Relaxed structures: Pnma Sb2Se3(100) on F-43m AlAs(110)

1 cell of Sb2Se3(100) on 2 of AlAs(110), with [010] along [1-10]; the film is strained by +0.4% and −2.6% in the plane and +1.6% along its normal. The learned potential PET-MAD placed the film on the substrate, for up to three pairs of terminations. DFT then relaxed up to 6 Å on each side of the interface, with the rest of the substrate held and the rest of the film rigid, and the same atoms of each slab alone.

The strained slab of Pnma Sb2Se3(100) alone (16 Sb and 24 Se atoms), relaxed in r2SCAN+rVV10:
40
Lattice="4.0073 0 0 0 11.3344 0 0 0 38.4" pbc="T T F"
Se 0.007 1.162 7.39
Se 2.009 4.196 8.249
Sb 2.007 10.84 8.294
Sb 0.005 2.958 9.499
Se 0.011 8.794 9.476
Sb 2.009 6.656 10.429
Se 2.013 0.504 10.668
Se 0.008 5.205 11.552
Sb 0.005 9.938 11.8
Se 2.014 8.133 12.636
Se 0.015 2.477 13.587
Sb 2.02 4.242 14.38
Se 2.02 10.919 14.585
Se 0.019 6.16 15.518
Sb 0.017 0.931 15.786
Sb 2.022 8.414 16.484
Se 2.019 3.165 16.755
Se 0.019 9.73 17.703
Sb 0.019 5.097 17.903
Se 2.021 6.858 18.688
Se 0.018 1.185 19.674
Sb 2.021 10.759 20.476
Se 2.019 4.082 20.675
Se 0.014 8.839 21.614
Sb 0.014 2.737 21.872
Sb 2.018 6.59 22.59
Se 2.02 0.502 22.854
Se 0.013 5.26 23.792
Sb 0.013 9.906 23.993
Se 2.018 8.144 24.788
Se 0.015 2.477 25.771
Sb 2.013 4.279 26.601
Se 2.016 10.876 26.837
Se 0.022 6.169 27.738
Sb 0.012 0.991 27.97
Se 2.021 3.128 28.921
Sb 2.021 8.626 28.885
Sb 0.015 5.175 30.115
Se 0.016 9.86 30.14
Se 2.02 6.836 31.01
